Relaxed structures from a DFT study of La on In's site in In3AlAs4 (P-43m)

They can include metastable forms and reference structures, such as a clean host or a free molecule. Learned potentials proposed many of the starting structures, and made any amorphous part.

A periodic cell (Al6As24In17La, charge -3, net moment 1 μB), relaxed in HSE06:
48
Lattice="-5.9727 -5.9727 5.9727 -5.9727 5.9727 5.9727 -5.9727 0 -11.9455" pbc="T T T"
In -8.948 -0.023 -8.954
As -10.508 -1.44 -7.387
As -7.34 1.313 -7.393
In -8.934 2.889 -6.017
Al -11.858 -5.913 -5.93
In -9.061 -3.089 -5.889
Al -6.012 -0.097 -5.87
As -10.559 1.475 -4.562
As -13.342 4.548 -4.564
As -7.421 -1.556 -4.497
As -10.703 -4.417 -4.356
As -4.586 1.312 -4.437
In -9.194 -0.233 -3.074
In -2.931 -0.045 -2.977
In -11.924 3.034 -2.946
In -5.973 -2.884 -2.788
La -11.845 -2.271 -2.311
As -7.441 1.367 -1.566
As -16.399 -1.39 -1.433
As -13.395 1.441 -1.436
As -10.464 4.569 -1.412
As -4.503 -1.338 -1.303
In -9.595 -3.623 -0.699
As -9.909 -0.855 -0.604
In -8.926 2.907 -0.059
Al -6.061 0.041 0.066
Al -11.908 0.224 0.151
As -7.521 -1.592 1.219
As -13.348 -1.435 1.345
As -4.517 1.454 1.431
As -7.368 4.52 1.378
As -10.506 1.619 1.606
In -8.858 -0.044 2.84
In -6.004 -2.856 2.909
In -14.946 0.027 2.872
In -11.946 -2.971 2.988
In -5.908 3.056 2.974
As -7.389 1.479 4.444
As -7.304 -4.561 4.486
As -10.423 -1.439 4.473
As -13.27 1.304 4.533
In -8.917 -3.037 5.89
Al -5.995 0.063 5.899
Al -11.842 -0.052 5.95
In -8.928 2.966 5.964
As -7.363 -1.436 7.248
As -10.505 1.45 7.408
In -8.899 -0.018 8.841

A periodic cell (Al6As24In17La, charge -1, net moment 1 μB), relaxed in HSE06:
48
Lattice="-5.9727 -5.9727 5.9727 -5.9727 5.9727 5.9727 -5.9727 0 -11.9455" pbc="T T T"
As -7.511 1.223 -7.269
In -9.055 -3.013 -5.967
In -8.988 2.944 -5.96
Al -6.028 -0.11 -5.881
As -10.614 -4.568 -4.554
As -7.473 -1.527 -4.46
As -10.578 1.439 -4.542
As -4.577 1.379 -4.525
In -2.97 -0.017 -3.006
In -8.904 0.117 -3.02
In -11.961 3.005 -2.959
In -5.978 -2.954 -2.87
La -11.806 -2.788 -2.558
As -7.333 1.503 -1.458
As -4.52 -1.396 -1.392
As -13.434 1.469 -1.434
As -10.518 4.548 -1.416
As -10.217 -0.965 -1.057
In -9.035 -3.159 -0.158
Al -5.999 -0.004 0.007
In -8.969 2.958 -0.021
Al -12.001 0.168 0.087
As -7.456 -1.528 1.327
As -13.388 -1.429 1.402
As -4.523 1.418 1.406
As -7.398 4.529 1.395
As -10.54 1.537 1.52
In -5.998 -2.976 2.934
In -14.977 0.019 2.943
In -8.933 -0.023 2.886
In -5.946 2.997 2.93
In -11.896 -2.929 2.954
In -3.004 -0.064 2.952
As -7.412 1.461 4.444
As -7.367 -4.577 4.496
As -10.436 -1.436 4.506
As -4.591 -1.441 4.513
As -13.311 1.316 4.522
In -8.922 -3.026 5.92
Al -6.021 0.037 5.893
In -8.958 2.953 5.946
Al -5.938 5.926 5.919
Al -11.881 -0.053 5.96
As -7.371 -1.433 7.293
As -10.504 1.418 7.398
As -7.394 4.514 7.363
In -8.909 -0.029 8.893
As -10.468 -1.46 10.461

A periodic cell (Al6As24In17La, charge +1, net moment 1 μB), relaxed in DD-RSH-CAM:
48
Lattice="-5.9727 -5.9727 5.9727 -5.9727 5.9727 5.9727 -5.9727 0 -11.9455" pbc="T T T"
As -7.413 1.348 -7.394
In -8.993 -3.04 -6.012
Al -6.033 -0.058 -5.955
In -8.983 2.931 -6.005
As -10.555 -4.661 -4.652
As -10.558 1.415 -4.551
As -7.44 -1.508 -4.53
As -4.603 1.394 -4.536
In -3.007 -0.022 -3.003
In -8.876 0.094 -3.049
In -11.959 2.994 -2.994
In -5.993 -2.957 -2.903
La -11.65 -2.798 -2.797
As -13.389 1.404 -1.473
As -4.54 -1.418 -1.4
As -7.371 1.477 -1.418
As -10.546 4.535 -1.425
As -10.173 -1.035 -1.016
Al -5.969 0.007 -0.002
In -8.982 2.991 -0.006
In -8.9 -3.081 0.106
Al -12.021 0.13 0.127
As -13.398 -1.464 1.403
As -4.53 1.416 1.409
As -7.42 4.546 1.405
As -7.385 -1.409 1.458
As -10.524 1.501 1.503
In -14.979 -0.044 2.949
In -5.969 2.984 2.919
In -5.966 -3.008 2.991
In -11.925 -2.948 2.98
In -8.964 0.011 2.998
In -2.99 -0.033 2.957
As -7.414 -4.571 4.508
As -10.512 -1.419 4.545
As -4.553 -1.436 4.532
As -13.415 1.392 4.516
As -7.395 1.467 4.496
As -4.53 4.494 4.483
In -8.956 -3.013 5.939
Al -6.007 0.017 5.912
Al -6.002 5.886 5.881
Al -11.967 -0.01 5.961
In -8.965 2.958 5.966
As -7.4 -1.419 7.315
As -10.54 1.422 7.38
As -7.41 4.518 7.375
In -8.972 -0.032 8.895

A periodic cell (Al6As24In17La), relaxed in DD-RSH-CAM:
48
Lattice="-5.9727 -5.9727 5.9727 -5.9727 5.9727 5.9727 -5.9727 0 -11.9455" pbc="T T T"
As -10.531 -1.456 -7.381
As -7.473 1.268 -7.285
In -8.944 -3.021 -5.983
In -8.981 2.95 -5.958
Al -5.995 -0.076 -5.902
As -10.469 -4.675 -4.64
As -7.423 -1.488 -4.48
As -10.535 1.419 -4.524
As -4.547 1.407 -4.54
La -11.958 -2.917 -2.956
In -8.92 0.042 -2.97
In -2.986 -0.016 -2.99
In -11.945 2.994 -2.983
In -5.983 -2.977 -2.9
As -4.532 -1.416 -1.398
As -13.357 1.419 -1.444
As -7.361 1.462 -1.423
As -10.523 4.539 -1.416
As -10.394 -1.265 -1.25
Al -5.96 0.009 0.008
In -8.966 2.974 -0.004
In -8.932 -2.988 0.057
Al -11.93 0.073 0.074
As -13.359 -1.453 1.405
As -4.505 1.417 1.415
As -7.408 4.554 1.397
As -7.379 -1.412 1.457
As -10.524 1.494 1.497
In -5.952 3.001 2.903
In -11.926 -2.977 2.967
In -5.982 -2.986 3.002
In -14.92 -0.051 2.974
In -3.001 -0.06 2.988
In -8.953 0.017 2.985
As -7.395 -4.57 4.533
As -10.53 -1.407 4.516
As -7.384 1.495 4.473
As -4.515 4.496 4.484
As -13.408 1.413 4.555
In -8.978 -2.989 5.91
Al -5.982 0.071 5.898
Al -5.948 5.907 5.909
Al -11.955 0.007 5.964
In -8.946 2.975 5.97
As -7.501 -1.282 7.223
As -10.545 1.456 7.39
As -7.389 4.535 7.387
In -8.982 0.036 8.932

A periodic cell (Al6As24In17La, charge +2), relaxed in DD-RSH-CAM:
48
Lattice="-5.9727 -5.9727 5.9727 -5.9727 5.9727 5.9727 -5.9727 0 -11.9455" pbc="T T T"
In -8.939 0.026 -8.975
As -7.336 1.453 -7.466
In -8.974 -2.953 -6.087
Al -6.083 -0.002 -5.958
In -8.962 2.943 -6.035
As -10.387 -4.846 -4.86
As -10.549 1.429 -4.571
As -13.26 -1.501 -4.514
As -7.475 -1.475 -4.513
As -4.63 1.402 -4.519
In -3.031 -0.013 -2.988
In -8.916 0.124 -3.011
In -11.954 3.01 -3.023
La -11.291 -2.962 -2.919
In -6.007 -2.954 -2.926
As -13.396 1.411 -1.49
As -4.562 -1.422 -1.406
As -7.401 1.488 -1.381
As -10.599 4.539 -1.395
As -10.279 -1.044 -1.021
Al -5.98 0.006 -0.001
In -9.004 3.016 0.02
In -8.943 -3.052 0.135
Al -12.078 0.151 0.153
As -13.406 -1.474 1.425
As -4.527 1.414 1.397
As -7.433 4.558 1.434
As -7.404 -1.389 1.469
As -10.521 1.49 1.507
In -5.989 2.945 2.918
In -11.923 -2.954 3.028
In -5.966 -3.021 2.97
In -14.962 -0.092 3.024
In -8.985 0.008 3.032
As -4.527 4.474 4.448
As -7.439 -4.538 4.505
As -4.582 -1.39 4.498
As -13.441 1.433 4.535
As -7.411 1.454 4.528
As -10.517 -1.42 4.591
Al -6.082 5.83 5.8
In -8.922 -2.976 6.001
Al -11.988 -0.006 5.977
Al -6.032 0.001 5.955
In -8.991 2.965 5.964
As -10.526 1.403 7.385
As -7.436 4.525 7.379
In -8.941 -0.066 8.881

A periodic cell (Al6As24In17La, charge -2), relaxed in DD-RSH-CAM:
48
Lattice="-5.9727 -5.9727 5.9727 -5.9727 5.9727 5.9727 -5.9727 0 -11.9455" pbc="T T T"
As -7.388 1.211 -7.324
In -8.968 2.848 -5.996
Al -11.869 -5.924 -5.95
In -9.132 -3.093 -5.903
Al -6.038 -0.157 -5.813
As -10.58 1.42 -4.527
As -7.514 -1.573 -4.447
As -4.588 1.292 -4.447
As -10.743 -4.446 -4.346
In -2.929 -0.049 -2.968
In -8.918 0.088 -2.974
In -11.946 3.025 -2.936
In -5.999 -2.917 -2.795
La -12.017 -2.413 -2.33
As -7.292 1.511 -1.464
As -16.397 -1.411 -1.422
As -13.439 1.464 -1.426
As -10.484 4.578 -1.414
As -4.512 -1.366 -1.324
In -9.632 -3.68 -0.753
As -10.003 -0.903 -0.841
In -8.956 2.943 -0.03
Al -6.03 -0.005 0.09
Al -11.906 0.241 0.076
As -7.58 -1.612 1.15
As -13.33 -1.449 1.285
As -4.506 1.437 1.432
As -7.368 4.52 1.391
As -10.525 1.589 1.585
In -14.934 0.006 2.845
In -8.837 -0.043 2.819
In -11.87 -2.907 2.931
In -6.055 -2.86 2.858
In -2.974 -0.062 2.963
In -5.902 3.047 2.968
As -7.384 1.474 4.437
As -7.301 -4.562 4.475
As -4.567 -1.457 4.513
As -10.395 -1.409 4.476
As -13.282 1.272 4.532
In -8.922 -3.056 5.876
Al -5.993 0.043 5.862
Al -11.852 -0.07 5.956
In -8.944 2.941 5.958
As -7.363 -1.433 7.219
As -10.524 1.433 7.408
As -7.363 4.526 7.352
In -8.905 -0.027 8.843

A periodic cell (Al6As24In17La, charge -4), relaxed in DD-RSH-CAM:
48
Lattice="-5.9727 -5.9727 5.9727 -5.9727 5.9727 5.9727 -5.9727 0 -11.9455" pbc="T T T"
In -8.961 -0.053 -8.951
As -7.352 1.244 -7.364
As -10.485 -1.457 -7.337
In -8.91 2.87 -5.975
Al -11.815 -5.901 -5.896
In -8.974 -3.153 -5.895
Al -5.955 -0.085 -5.85
As -7.367 -1.545 -4.506
As -10.538 1.48 -4.547
As -13.306 4.545 -4.543
As -4.565 1.383 -4.443
As -10.713 -4.365 -4.33
In -9.663 -0.8 -3.449
In -2.938 -0.017 -2.98
In -11.893 3.013 -2.913
In -5.998 2.966 -2.875
In -5.974 -2.867 -2.757
La -12.109 -2.223 -2.192
As -7.5 1.265 -1.6
As -16.361 -1.381 -1.417
As -13.334 1.347 -1.445
As -10.426 4.571 -1.399
As -4.503 -1.297 -1.28
In -9.67 -3.527 -0.752
As -9.824 -0.776 -0.721
In -8.852 2.888 -0.075
Al -6.072 0.108 0.068
Al -11.794 0.182 0.176
As -7.499 -1.574 1.214
As -13.282 -1.448 1.355
As -4.494 1.466 1.441
As -7.353 4.55 1.389
As -10.482 1.659 1.62
In -14.948 0.023 2.839
In -8.853 -0.031 2.826
In -6.019 -2.82 2.952
In -5.882 3.082 2.979
As -7.384 1.5 4.427
As -7.294 -4.564 4.514
As -10.43 -1.385 4.49
As -13.328 1.343 4.544
In -8.912 -3.001 5.896
Al -5.971 0.117 5.894
Al -11.863 0 5.955
In -8.908 2.998 5.959
As -7.333 -1.407 7.228
As -10.522 1.503 7.407
In -8.915 -0.008 8.796

A periodic cell (Al6As24In17La, charge -3, net moment 1 μB), relaxed in DD-RSH-CAM:
48
Lattice="-5.9727 -5.9727 5.9727 -5.9727 5.9727 5.9727 -5.9727 0 -11.9455" pbc="T T T"
In -8.947 -0.024 -8.957
As -10.509 -1.438 -7.383
As -7.328 1.309 -7.399
In -8.931 2.882 -6.022
Al -11.851 -5.905 -5.921
In -9.069 -3.098 -5.885
Al -6.011 -0.096 -5.868
As -10.564 1.471 -4.562
As -13.336 4.551 -4.57
As -7.421 -1.558 -4.503
As -4.588 1.313 -4.437
As -10.726 -4.4 -4.335
In -9.189 -0.231 -3.076
In -2.928 -0.047 -2.978
In -11.924 3.036 -2.943
In -5.973 -2.879 -2.784
La -11.874 -2.257 -2.298
As -7.437 1.361 -1.567
As -16.399 -1.383 -1.425
As -13.396 1.437 -1.435
As -10.463 4.579 -1.411
As -4.505 -1.33 -1.296
In -9.587 -3.62 -0.696
As -9.903 -0.852 -0.601
In -8.927 2.905 -0.063
Al -6.068 0.039 0.069
Al -11.908 0.226 0.148
As -7.526 -1.606 1.204
As -13.348 -1.433 1.335
As -4.521 1.45 1.428
As -7.366 4.519 1.373
As -10.509 1.616 1.606
In -8.854 -0.05 2.833
In -6.006 -2.854 2.909
In -14.948 0.033 2.864
In -11.948 -2.965 2.987
In -5.905 3.059 2.975
As -7.388 1.476 4.442
As -7.296 -4.566 4.488
As -10.422 -1.435 4.475
As -13.266 1.299 4.534
In -8.915 -3.042 5.888
Al -5.995 0.064 5.896
Al -11.839 -0.054 5.953
In -8.928 2.965 5.964
As -7.352 -1.443 7.243
As -10.509 1.448 7.41
In -8.895 -0.025 8.837

A periodic cell (Al6As24In17La, charge -1, net moment 1 μB), relaxed in DD-RSH-CAM:
48
Lattice="-5.9727 -5.9727 5.9727 -5.9727 5.9727 5.9727 -5.9727 0 -11.9455" pbc="T T T"
As -7.463 1.224 -7.322
In -8.985 2.9 -5.991
In -9.091 -3.052 -5.943
Al -6.032 -0.125 -5.894
As -10.594 1.427 -4.556
As -10.688 -4.502 -4.454
As -7.474 -1.545 -4.484
As -4.596 1.362 -4.53
In -8.904 0.104 -3.052
In -2.969 -0.022 -3.015
In -11.964 3.002 -2.952
In -5.982 -2.934 -2.85
La -11.823 -2.638 -2.447
As -7.323 1.5 -1.482
As -16.438 -1.43 -1.448
As -4.517 -1.379 -1.374
As -13.449 1.455 -1.437
As -10.507 4.546 -1.422
As -10.094 -0.87 -0.952
In -9.076 -3.214 -0.219
Al -17.884 -0.008 -0.008
Al -6.014 0 0.014
In -8.963 2.941 -0.031
Al -11.997 0.191 0.087
As -7.473 -1.559 1.293
As -13.379 -1.444 1.357
As -4.545 1.422 1.418
As -7.393 4.523 1.387
As -10.547 1.549 1.533
In -6.004 -2.968 2.927
In -11.886 -2.911 2.949
In -3.007 -0.069 2.941
In -14.985 0.007 2.899
In -8.92 -0.034 2.864
In -5.941 3.023 2.959
As -7.407 1.447 4.441
As -7.359 -4.585 4.497
As -10.424 -1.425 4.511
As -4.585 -1.448 4.517
As -13.303 1.284 4.495
In -8.928 -3.048 5.921
Al -6.026 0.019 5.885
In -8.955 2.942 5.942
Al -11.883 -0.059 5.957
As -7.35 -1.466 7.291
As -10.51 1.41 7.393
As -7.388 4.511 7.358
In -8.91 -0.052 8.868
